Relaxed surfaces of CsCo20Ge6 (P-3m1)

Miller indices refer to the conventional cell with roughly a = 10.2 Å, c = 4.0 Å. A slab's termination, or an adsorbate's site, needn't be the most stable one. Unless it was free, the lattice is the bulk crystal's, which may come from another functional.

A (10-10) slab (80 Co, 4 Cs and 24 Ge atoms, net moment 140.9 μB), relaxed in r2SCAN:
108
Lattice="8.0415 0 0 0 10.2411 0 0 0 34.1181" pbc="T T F"
Cs 1.006 0 7.658
Co 1.025 3.871 9.308
Co 5.044 3.875 9.289
Co 1.025 6.37 9.308
Co 5.044 6.366 9.289
Ge 3.039 2.543 9.628
Ge 7.049 2.546 9.63
Ge 3.039 7.698 9.628
Ge 7.049 7.695 9.63
Co 3.034 5.121 9.798
Co 7.056 5.121 9.798
Ge 5.041 0 11.206
Co 1.02 2.479 11.23
Co 5.042 2.475 11.211
Co 1.02 7.762 11.23
Co 5.042 7.766 11.211
Ge 1.02 0 11.258
Co 1.02 5.121 11.341
Co 5.042 5.121 11.329
Co 3.029 3.774 11.799
Co 7.048 3.775 11.802
Co 3.029 6.467 11.799
Co 7.048 6.466 11.802
Co 3.036 1.275 11.933
Co 7.047 1.276 11.934
Co 3.036 8.966 11.933
Co 7.047 8.966 11.934
Co 1.022 1.22 13.38
Co 5.043 1.217 13.366
Co 1.016 3.771 13.364
Co 5.036 3.769 13.352
Co 1.016 6.47 13.364
Co 5.036 6.472 13.352
Co 1.022 9.021 13.38
Co 5.043 9.024 13.366
Ge 3.015 5.121 13.799
Ge 7.034 5.121 13.803
Co 3.039 2.52 14.033
Co 7.059 2.52 14.034
Co 3.039 7.721 14.033
Co 7.059 7.721 14.034
Co 3.029 0 14.145
Co 7.05 0 14.147
Ge 1.041 2.393 15.484
Ge 5.062 2.389 15.476
Ge 1.041 7.848 15.484
Ge 5.062 7.853 15.476
Co 1.02 0 15.578
Co 5.04 0 15.572
Co 3.031 1.229 16.328
Co 7.051 1.229 16.33
Co 3.031 9.012 16.328
Co 7.051 9.012 16.33
Cs 4.025 5.121 17.054
Cs 8.037 5.121 17.064
Co 0.989 1.229 17.791
Co 5.011 1.229 17.788
Co 0.989 9.012 17.791
Co 5.011 9.012 17.788
Co 3.001 0 18.54
Co 7.022 0 18.546
Ge 2.98 2.393 18.634
Ge 7 2.389 18.642
Ge 2.98 7.848 18.634
Ge 7 7.853 18.642
Co 0.992 0 19.973
Co 5.012 0 19.972
Co 0.982 2.52 20.085
Co 5.003 2.52 20.084
Co 0.982 7.721 20.085
Co 5.003 7.721 20.084
Ge 1.006 5.121 20.319
Ge 5.029 5.121 20.315
Co 2.998 1.22 20.739
Co 2.998 9.021 20.739
Co 7.019 1.217 20.752
Co 3.005 3.771 20.755
Co 7.026 3.769 20.766
Co 3.005 6.47 20.755
Co 7.026 6.472 20.766
Co 7.019 9.024 20.752
Co 0.985 1.275 22.185
Co 5.015 1.276 22.184
Co 0.985 8.966 22.185
Co 5.015 8.966 22.184
Co 0.992 3.774 22.319
Co 5.014 3.775 22.316
Co 0.992 6.467 22.319
Co 5.014 6.466 22.316
Co 3.001 5.121 22.777
Co 7.02 5.121 22.79
Ge 3 0 22.86
Ge 7.021 0 22.912
Co 3.001 2.479 22.889
Co 7.02 2.475 22.907
Co 3.001 7.762 22.889
Co 7.02 7.766 22.907
Co 0.987 5.121 24.32
Co 5.007 5.121 24.32
Ge 0.982 2.543 24.49
Ge 5.013 2.546 24.488
Ge 0.982 7.698 24.49
Ge 5.013 7.695 24.488
Co 2.996 3.871 24.81
Co 7.019 3.875 24.829
Co 2.996 6.37 24.81
Co 7.019 6.366 24.829
Cs 3.015 0 26.46

A (10-10) slab (40 Co, 2 Cs and 12 Ge atoms, net moment 70.5 μB), relaxed in r2SCAN with the first 27 atoms held:
54
Lattice="4.0207 0 0 0 10.2411 0 0 0 33.3847" pbc="T T F"
Co 0.992 3.808 13.318
Co 0.992 6.434 13.318
Co 1.016 1.256 13.378
Co 1.016 8.985 13.378
Ge 2.987 5.121 13.916
Co 3.023 0 14.103
Co 3.028 2.537 14.051
Co 3.028 7.704 14.051
Ge 1.034 2.399 15.488
Ge 1.034 7.842 15.488
Co 1.016 0 15.553
Co 3.028 1.224 16.326
Co 3.028 9.017 16.326
Cs 0 5.121 17.059
Co 0.992 1.224 17.793
Co 0.992 9.017 17.793
Co 3.005 0 18.565
Ge 2.987 2.399 18.631
Ge 2.987 7.842 18.631
Co 0.998 0 20.015
Co 0.992 2.537 20.067
Co 0.992 7.704 20.067
Ge 1.034 5.121 20.202
Co 3.005 1.256 20.741
Co 3.005 8.985 20.741
Co 3.028 3.808 20.8
Co 3.028 6.434 20.8
Cs 0.998 0 7.834
Co 1.005 3.877 9.268
Co 1.005 6.364 9.268
Ge 3.015 2.568 9.625
Ge 3.015 7.673 9.625
Co 3.016 5.121 9.774
Co 1.004 2.497 11.206
Co 1.004 7.744 11.206
Ge 1.008 0 11.298
Co 1.002 5.121 11.299
Co 3.009 3.803 11.828
Co 3.009 6.438 11.828
Co 3.019 1.302 11.934
Co 3.019 8.94 11.934
Co 1.001 1.293 22.179
Co 1.001 8.948 22.179
Co 1.01 3.81 22.27
Co 1.01 6.432 22.27
Co 3.017 5.121 22.831
Ge 3.012 0 22.869
Co 3.015 2.484 22.916
Co 3.015 7.757 22.916
Co 1.003 5.121 24.323
Ge 1.002 2.575 24.447
Ge 1.002 7.666 24.447
Co 3.013 3.875 24.86
Co 3.013 6.366 24.86

A (10-11) slab (60 Co, 3 Cs and 18 Ge atoms, net moment 104.6 μB), relaxed in r2SCAN:
81
Lattice="10.2411 0 0 5.1206 9.7379 0 0 0 26.7692" pbc="T T F"
Cs 10.241 1.738 7.716
Ge 5.121 7.22 8.109
Co 7.639 7.212 8.376
Co 12.843 7.212 8.376
Co 10.241 7.204 8.454
Co 3.971 1.765 8.722
Co 6.27 1.765 8.722
Co 3.918 5.413 9.217
Co 6.324 5.413 9.217
Co 8.907 5.424 9.236
Co 11.575 5.424 9.236
Ge 7.801 9.507 9.334
Ge 12.681 9.507 9.334
Co 10.241 9.495 9.42
Ge 2.654 3.454 9.908
Ge 7.587 3.454 9.908
Co 5.121 3.423 10.008
Co 6.373 7.575 10.361
Co 8.936 7.624 10.357
Co 11.547 7.624 10.357
Co 14.11 7.575 10.361
Co 3.894 1.321 10.994
Co 6.347 1.321 10.994
Ge 10.241 5.768 11.204
Co 5.121 5.586 11.305
Co 7.622 5.6 11.275
Co 12.86 5.6 11.275
Ge 5.121 9.085 11.888
Co 7.703 9.056 11.862
Co 10.241 9.073 11.885
Co 12.779 9.056 11.862
Co 3.885 3.531 12.146
Co 6.356 3.531 12.146
Co 3.883 7.13 12.773
Co 6.358 7.13 12.773
Co 8.916 7.103 12.78
Co 11.566 7.103 12.78
Ge 2.727 1.457 13.106
Co 5.121 1.523 13.102
Ge 7.514 1.457 13.106
Cs 10.241 3.32 13.385
Co 5.121 5.117 13.667
Ge 2.727 5.183 13.663
Ge 7.514 5.183 13.663
Co 9.004 9.248 13.997
Co 11.479 9.248 13.997
Co 6.445 9.275 13.99
Co 14.037 9.275 13.99
Co 3.885 3.109 14.623
Co 6.356 3.109 14.623
Co 5.121 7.305 14.885
Co 7.659 7.322 14.908
Ge 10.241 7.294 14.882
Co 12.823 7.322 14.908
Co 2.619 1.04 15.494
Co 7.622 1.04 15.494
Co 5.121 1.054 15.464
Ge 10.241 0.872 15.565
Co 3.894 5.32 15.776
Co 6.347 5.32 15.776
Co 6.426 8.755 16.412
Co 8.989 8.803 16.408
Co 11.493 8.803 16.408
Co 14.056 8.755 16.412
Co 5.121 3.218 16.761
Ge 2.654 3.187 16.861
Ge 7.587 3.187 16.861
Co 5.121 6.883 17.349
Ge 7.561 6.871 17.435
Ge 12.921 6.871 17.435
Co 1.334 1.217 17.534
Co 8.907 1.217 17.534
Co 3.918 1.227 17.552
Co 6.324 1.227 17.552
Co 3.971 4.875 18.048
Co 6.27 4.875 18.048
Co 5.121 9.174 18.315
Co 7.722 9.166 18.393
Co 12.76 9.166 18.393
Ge 10.241 9.159 18.66
Cs 10.241 4.903 19.053

A (20-21) slab (80 Co, 4 Cs and 24 Ge atoms, net moment 138.6 μB), relaxed in r2SCAN with the first 39 atoms held:
108
Lattice="10.2411 0 0 5.1206 11.9719 0 0 0 28.8021" pbc="T T F"
Co 8.928 11.54 12.623
Co 11.554 11.54 12.623
Co 3.896 5.525 12.65
Co 6.345 5.525 12.65
Co 6.376 11.512 12.681
Co 14.106 11.512 12.681
Co 3.865 1.992 13.143
Co 6.376 1.992 13.143
Co 1.313 1.963 13.2
Co 8.928 1.963 13.2
Co 3.896 7.979 13.173
Co 6.345 7.979 13.173
Co 5.121 3.881 14.147
Co 5.121 9.9 14.142
Ge 7.519 9.961 14.112
Ge 12.963 9.961 14.112
Co 2.583 3.84 14.178
Co 7.658 3.84 14.178
Ge 10.241 3.768 14.3
Cs 10.241 8.102 14.401
Ge 5.121 0.465 14.503
Co 2.537 0.392 14.624
Co 7.704 0.392 14.624
Co 10.241 0.351 14.655
Ge 2.722 6.243 14.691
Ge 7.519 6.243 14.691
Co 5.121 6.304 14.66
Co 3.808 2.269 15.602
Co 6.434 2.269 15.602
Co 3.896 8.225 15.629
Co 6.345 8.225 15.629
Co 1.256 2.241 15.659
Co 8.985 2.241 15.659
Co 3.865 4.693 16.121
Co 6.376 4.693 16.121
Co 8.928 4.664 16.179
Co 11.554 4.664 16.179
Co 6.345 10.68 16.152
Co 14.137 10.68 16.152
Cs 10.241 1.051 6.231
Ge 5.121 10.131 8.196
Co 7.644 10.293 8.442
Co 12.838 10.293 8.442
Co 10.241 10.254 8.504
Ge 2.65 0.879 8.683
Ge 7.592 0.879 8.683
Co 5.121 0.751 8.782
Cs 10.241 4.908 9.507
Co 3.922 2.649 9.808
Co 6.319 2.649 9.808
Co 3.91 8.801 9.797
Co 6.332 8.801 9.797
Co 8.902 8.833 9.81
Co 11.58 8.833 9.81
Co 6.375 11.211 10.222
Co 14.107 11.211 10.222
Co 8.925 11.277 10.158
Co 11.557 11.277 10.158
Co 3.963 5.118 10.304
Co 6.279 5.118 10.304
Ge 7.585 7.153 11.047
Ge 12.897 7.153 11.047
Co 5.121 7.131 11.121
Co 2.541 1.127 11.217
Co 7.7 1.127 11.217
Ge 10.241 1.113 11.238
Co 5.121 1.122 11.279
Ge 10.241 9.768 11.564
Co 5.121 3.528 11.717
Ge 2.62 3.555 11.709
Ge 7.621 3.555 11.709
Co 5.121 9.616 11.736
Co 7.627 9.631 11.694
Co 12.855 9.631 11.694
Ge 2.509 0.67 17.095
Ge 7.732 0.67 17.095
Co 10.241 0.704 17.084
Co 5.121 6.587 17.066
Co 7.632 6.576 17.111
Co 12.85 6.576 17.111
Ge 10.241 6.451 17.24
Co 10.241 3.11 17.524
Co 2.579 3.1 17.576
Ge 5.121 3.121 17.559
Co 7.662 3.1 17.576
Co 5.121 9.066 17.69
Ge 7.575 9.054 17.789
Ge 12.907 9.054 17.789
Co 6.277 11.087 18.497
Co 14.206 11.087 18.497
Co 8.94 4.926 18.636
Co 11.542 4.926 18.636
Co 3.858 4.985 18.568
Co 6.383 4.985 18.568
Co 1.199 1.582 18.993
Co 9.042 1.582 18.993
Co 3.918 7.376 19.015
Co 6.323 7.376 19.015
Co 8.892 7.365 19.002
Co 11.59 7.365 19.002
Cs 10.241 11.617 19.661
Co 10.241 3.474 20.033
Ge 2.48 3.361 20.094
Ge 7.761 3.361 20.094
Co 10.241 5.945 20.301
Co 2.604 5.884 20.365
Co 7.637 5.884 20.365
Ge 5.121 5.957 20.594

A (01-11) slab (60 Co, 3 Cs and 18 Ge atoms, net moment 102.7 μB), relaxed in r2SCAN with the first 33 atoms held:
81
Lattice="10.2411 0 0 -5.1206 9.7379 0 0 0 27.934" pbc="T T F"
Ge 2.722 0.656 11.896
Co 5.121 0.708 11.852
Ge 7.519 0.656 11.896
Ge 2.722 4.325 12.376
Co 5.121 4.273 12.42
Ge 7.519 4.325 12.376
Co -3.808 8.401 12.754
Co 3.808 8.401 12.754
Co -1.256 8.464 12.75
Co 1.256 8.464 12.75
Co 3.896 2.242 13.366
Co 6.345 2.242 13.366
Co -2.583 6.469 13.629
Co 2.583 6.469 13.629
Ge 0 6.61 13.611
Co 5.121 6.425 13.655
Cs 0 3.32 13.967
Ge 0 0.031 14.323
Co 2.583 0.171 14.305
Co 5.121 0.216 14.279
Co 7.658 0.171 14.305
Co 3.896 4.398 14.568
Co 6.345 4.398 14.568
Co -3.865 7.914 15.184
Co 3.865 7.914 15.184
Co -1.313 7.978 15.18
Co 1.313 7.978 15.18
Co 5.121 2.368 15.514
Ge 2.722 2.316 15.558
Ge 7.519 2.316 15.558
Ge -2.722 5.985 16.038
Ge 2.722 5.985 16.038
Co 5.121 5.933 16.082
Ge -2.394 8.602 8.171
Ge 2.394 8.602 8.171
Cs 0 1.455 8.432
Co 0 8.582 8.389
Co -1.275 6.739 9.249
Co 1.275 6.739 9.249
Co 3.718 6.698 9.172
Co 6.523 6.698 9.172
Co 3.904 0.433 9.784
Co 6.337 0.433 9.784
Ge 0 4.801 9.945
Co 2.63 4.824 10.035
Co 7.612 4.824 10.035
Co 5.121 4.729 10.093
Ge 5.121 8.207 10.623
Co -2.55 8.228 10.653
Co 0 8.233 10.743
Co 2.55 8.228 10.653
Co 3.942 2.698 10.872
Co 6.3 2.698 10.872
Co 3.888 6.263 11.525
Co 6.353 6.263 11.525
Co -1.29 6.253 11.564
Co 1.29 6.253 11.564
Co 1.29 0.388 16.37
Co 3.888 0.377 16.408
Co 6.353 0.377 16.408
Co 8.951 0.388 16.37
Co 3.942 3.942 17.062
Co 6.3 3.942 17.062
Co 5.121 8.146 17.191
Co -2.571 8.151 17.281
Ge 0 8.172 17.311
Co 2.571 8.151 17.281
Co 5.121 1.911 17.841
Co 2.63 1.816 17.899
Co 7.612 1.816 17.899
Ge 0 1.839 17.989
Co 3.904 6.207 18.15
Co 6.337 6.207 18.15
Co -3.846 9.639 18.685
Co 3.846 9.639 18.685
Co -1.403 9.68 18.762
Co 1.403 9.68 18.762
Cs 0 5.186 19.502
Co 5.121 7.797 19.545
Ge -2.726 7.777 19.763
Ge 2.726 7.777 19.763

A (11-21) slab (80 Co, 4 Cs and 24 Ge atoms, net moment 139.9 μB), relaxed in r2SCAN with the first 36 atoms held:
108
Lattice="11.0021 0 0 -3.297 10.4965 0 0 0 29.0161" pbc="T T F"
Ge -1.45 10.357 12.259
Co 6.928 3.116 12.897
Cs 2.939 4.003 12.927
Co 6.45 7.547 12.902
Co 2.868 10.128 12.904
Co 10.43 0.459 12.951
Co -1.051 4.891 12.957
Co -0.287 8.375 12.95
Ge 4.03 8.146 13.595
Co 3.798 0.092 13.742
Co 8.07 1.001 13.712
Co 7.672 5.369 13.713
Ge 0.783 6.378 13.74
Co -2.625 8.866 13.726
Ge 0.027 2.693 13.795
Co 5.706 1.451 14.518
Co 8.803 3.226 14.515
Co -1.456 6.783 14.501
Co 1.641 8.557 14.498
Co 5.993 9.404 14.464
Co 1.354 0.605 14.553
Ge 7.32 7.316 15.222
Co 9.972 1.142 15.29
Ge 6.564 3.63 15.276
Co -0.325 4.639 15.303
Co -0.723 9.007 15.305
Co 3.549 9.917 15.274
Ge 3.317 1.863 15.421
Co 7.634 1.633 16.066
Co 0.897 2.461 16.114
Co 8.398 5.118 16.059
Cs 4.408 6.005 16.089
Co 0.419 6.892 16.119
Co 7.919 9.549 16.065
Co 1.182 10.377 16.112
Ge 5.5 10.148 16.757
Cs 2.109 2.762 8.259
Ge 6.646 2.581 8.364
Co 6.116 6.992 8.414
Co -0.622 7.949 8.442
Co 2.71 9.565 8.383
Ge 0.37 10.111 8.896
Co 3.926 7.684 9.013
Ge 8.037 8.468 8.96
Co 7.723 0.487 9.134
Co 7.168 4.847 9.173
Co 0.4 6.013 9.204
Co -1.936 6.33 9.718
Co 1.424 8.09 9.725
Co 5.484 0.986 9.8
Co 4.988 5.534 9.844
Co 5.686 8.951 9.792
Co 8.504 2.779 9.883
Ge 2.607 6.046 10.181
Ge 9.76 0.728 10.535
Ge -0.709 4.305 10.481
Co 6.117 3.286 10.621
Co 6.926 6.887 10.586
Co -1.01 8.56 10.63
Co 3.334 9.414 10.66
Co 4.494 7.353 11.35
Co 7.405 1.191 11.393
Co 8.094 4.715 11.354
Co 0.136 6.537 11.394
Co 7.625 9.098 11.378
Co 0.924 9.901 11.354
Ge 5.079 1.611 12.095
Ge 5.87 5.3 12.086
Co 8.798 6.975 12.14
Co 2.071 7.835 12.093
Co 5.259 9.656 12.117
Co 9.236 2.614 12.167
Co -1.889 7.394 16.849
Co 2.088 0.353 16.899
Co 5.276 2.174 16.923
Co 9.551 3.033 16.876
Ge 1.477 4.709 16.93
Ge 2.268 8.398 16.921
Co -0.278 0.911 17.638
Co 7.211 3.472 17.622
Co -0.058 8.817 17.623
Co 6.423 0.107 17.663
Co 2.853 2.656 17.666
Co -0.747 5.294 17.663
Co 4.013 0.595 18.356
Co 8.357 1.448 18.386
Co 0.421 3.122 18.43
Co 1.23 6.722 18.396
Ge 8.056 5.704 18.535
Ge -2.413 9.28 18.481
Ge 4.74 3.963 18.835
Co -1.157 7.23 19.133
Co 1.661 1.057 19.224
Co 2.359 4.474 19.172
Co 1.863 9.023 19.216
Co 5.923 1.919 19.291
Co 9.283 3.678 19.298
Co 6.947 3.995 19.813
Co 0.179 5.162 19.843
Co -0.376 9.522 19.882
Co 3.421 2.325 20.003
Ge 10.312 1.541 20.056
Ge 3.68 10.394 20.12
Co 4.637 0.443 20.633
Co 7.969 2.059 20.575
Co 1.23 3.016 20.602
Ge 0.701 7.427 20.652
Cs 5.238 7.246 20.757

A (11-21) slab (80 Co, 4 Cs and 24 Ge atoms, net moment 138.1 μB), relaxed in r2SCAN with the first 47 atoms held:
108
Lattice="11.0021 0 0 -3.297 10.4965 0 0 0 30.3656" pbc="T T F"
Ge 4.03 8.146 12.689
Co 3.798 0.092 12.835
Co 8.07 1.001 12.805
Co 7.672 5.369 12.807
Ge 0.783 6.378 12.834
Co -2.625 8.866 12.819
Ge 0.027 2.693 12.888
Co 1.354 0.605 13.646
Co 5.706 1.451 13.612
Co 8.803 3.226 13.608
Co -1.456 6.783 13.595
Co 1.641 8.557 13.591
Co 5.993 9.404 13.557
Ge 7.32 7.316 14.315
Co 9.972 1.142 14.384
Ge 6.564 3.63 14.37
Co -0.325 4.639 14.396
Co -0.723 9.007 14.398
Co 3.549 9.917 14.368
Ge 3.317 1.863 14.515
Co 7.634 1.633 15.16
Co 0.897 2.461 15.207
Co 8.398 5.118 15.153
Cs 4.408 6.005 15.183
Co 0.419 6.892 15.213
Co 7.919 9.549 15.158
Co 1.182 10.377 15.206
Ge 5.5 10.148 15.851
Co 2.141 0.371 15.982
Co 5.268 2.093 15.998
Co 9.539 3.003 15.968
Co -1.861 7.371 15.969
Ge 2.252 8.38 15.996
Ge 1.497 4.694 16.05
Co -0.243 0.909 16.719
Co 6.407 0.062 16.754
Co 2.823 2.607 16.808
Co 7.176 3.453 16.774
Co -0.729 5.228 16.771
Co 0.013 8.784 16.757
Co 8.315 1.422 17.53
Co 0.44 3.144 17.546
Ge 8.033 5.632 17.532
Ge -2.213 9.317 17.477
Co 4.044 0.512 17.56
Co 1.144 6.641 17.559
Ge 4.786 3.864 17.677
Cs 1.563 1.242 7.638
Ge 7.951 8.324 8.118
Co -1.924 6.391 9.044
Co 5.672 8.838 9.045
Co 8.527 2.812 9.1
Ge -0.654 4.396 9.532
Ge 9.615 0.674 9.634
Co 6.878 6.915 9.745
Co 6.371 3.221 9.821
Co -1.18 8.554 9.785
Co 3.291 9.313 9.901
Co 7.374 1.113 10.414
Co 8.076 4.768 10.406
Co 0.048 6.608 10.493
Co 4.547 7.378 10.494
Co 7.562 9.095 10.51
Co 0.874 9.703 10.543
Cs 2.605 3.87 10.949
Ge 5.087 1.492 11.003
Ge 5.79 5.273 11.098
Co 5.228 9.645 11.229
Co 9.212 2.606 11.292
Co 8.741 7 11.348
Co 2.05 7.822 11.267
Ge -1.472 10.486 11.254
Co 10.437 0.468 12.043
Co 6.916 3.077 12.041
Co -1.066 4.857 12.034
Co 2.84 10.137 12.034
Co 6.423 7.5 12.054
Co -0.369 8.384 12.08
Co 1.68 1.034 18.322
Co 5.983 1.879 18.334
Co 9.186 3.616 18.291
Co 2.41 4.525 18.304
Co -1.129 7.15 18.327
Co 1.901 8.923 18.311
Co 0.087 5.003 19.018
Ge 10.3 1.511 19.109
Co 3.601 2.363 19.131
Co 6.778 4.192 19.106
Co -0.384 9.398 19.082
Ge 3.762 10.462 19.244
Ge 3.123 6.751 19.262
Co 7.936 2.275 19.814
Co 1.279 2.914 19.836
Co 4.774 0.413 19.94
Co 4.297 4.633 19.866
Co 8.792 5.408 19.861
Co 0.819 7.227 19.935
Co 5.536 2.705 20.469
Co 2.499 8.795 20.502
Co -0.989 3.433 20.576
Co 1.984 5.091 20.598
Ge 2.494 0.827 20.722
Cs 6.266 8.363 20.696
Ge -1.401 7.576 20.802
Co 3.17 3.153 21.313
Co -0.204 5.576 21.322
Co 0.35 9.206 21.255
Ge 0.911 3.634 22.217

A (0001) slab (60 Co, 3 Cs and 18 Ge atoms, net moment 101.2 μB), relaxed in r2SCAN with the first 27 atoms held:
81
Lattice="10.2411 0 0 -5.1206 8.8691 0 0 0 26.4895" pbc="T T F"
Co 5.121 2.956 12.247
Ge 0 3.143 12.211
Co -1.256 5.188 12.229
Co 1.256 5.188 12.229
Ge -2.399 7.298 12.211
Ge 2.399 7.298 12.211
Co 0 7.363 12.229
Co 3.896 0.733 12.252
Co 6.345 0.733 12.252
Co 2.583 3.008 12.252
Co 7.658 3.008 12.252
Co 3.808 5.128 12.252
Co 6.434 5.128 12.252
Cs 0 0 13.245
Co -1.313 3.741 14.237
Co 1.313 3.741 14.237
Co -2.537 5.861 14.237
Co 0 5.913 14.242
Co 2.537 5.861 14.237
Co -1.224 8.136 14.237
Co 1.224 8.136 14.237
Co 5.121 1.506 14.261
Ge 2.722 1.571 14.279
Ge 7.519 1.571 14.279
Co 3.865 3.681 14.261
Co 6.376 3.681 14.261
Ge 5.121 5.726 14.279
Cs 0 0 6.357
Ge 0 3.137 8.129
Ge -2.404 7.3 8.129
Ge 2.404 7.3 8.129
Co 3.942 0.694 8.333
Co 6.299 0.694 8.333
Co 2.572 3.067 8.333
Co 7.669 3.067 8.333
Co 3.75 5.108 8.333
Co 6.491 5.108 8.333
Co -1.247 5.193 8.317
Co 1.247 5.193 8.317
Co 0 7.353 8.317
Co 5.121 2.956 8.38
Ge 2.623 1.514 10.223
Ge 7.619 1.514 10.223
Co -1.291 3.736 10.232
Co 1.291 3.736 10.232
Ge 5.121 5.841 10.223
Co -2.531 5.883 10.232
Co 2.531 5.883 10.232
Co -1.24 8.119 10.232
Co 1.24 8.119 10.232
Co 5.121 1.504 10.271
Co 3.863 3.683 10.271
Co 6.378 3.683 10.271
Co 0 5.913 10.292
Co 5.121 2.956 16.198
Co -1.258 5.186 16.218
Co 1.258 5.186 16.218
Co 0 7.365 16.218
Co 3.881 0.75 16.258
Co 6.36 0.75 16.258
Ge 0 3.028 16.266
Co 2.59 2.986 16.258
Co 7.651 2.986 16.258
Co 3.83 5.133 16.258
Co 6.411 5.133 16.258
Ge -2.498 7.355 16.266
Ge 2.498 7.355 16.266
Co 0 5.913 18.109
Co 5.121 1.516 18.173
Co 3.874 3.676 18.173
Co 6.368 3.676 18.173
Co -1.37 3.761 18.156
Co 1.37 3.761 18.156
Co -2.548 5.802 18.156
Co 2.548 5.802 18.156
Co -1.178 8.175 18.156
Co 1.178 8.175 18.156
Ge 2.717 1.569 18.361
Ge 7.524 1.569 18.361
Ge 5.121 5.732 18.361
Cs 0 0 20.133
